Relaxed surfaces of Y6In3O2 (I4/mmm)

Miller indices refer to the conventional cell with roughly a = 4.7 Å, c = 24.8 Å. A slab's termination, or an adsorbate's site, needn't be the most stable one. Unless it was free, the lattice is the bulk crystal's, which may come from another functional.

A (001) slab with In2Y6O2 beyond the crystal's formula (In5O4Y12), relaxed in r2SCAN:
21
Lattice="4.6841 0 0 0 4.6841 0 0 0 35.7775" pbc="T T F"
Y 2.342 0 7.672
Y 0 2.342 7.672
O 2.342 2.342 7.72
In 0 0 9.842
Y 2.342 2.342 10.414
Y 0 0 13.093
In 2.342 2.342 13.533
O 0 0 15.409
Y 2.342 0 15.81
Y 0 2.342 15.81
In 2.342 2.342 17.889
Y 2.342 0 19.968
Y 0 2.342 19.968
O 0 0 20.368
In 2.342 2.342 22.245
Y 0 0 22.685
Y 2.342 2.342 25.364
In 0 0 25.935
Y 2.342 0 28.105
Y 0 2.342 28.105
O 2.342 2.342 28.057
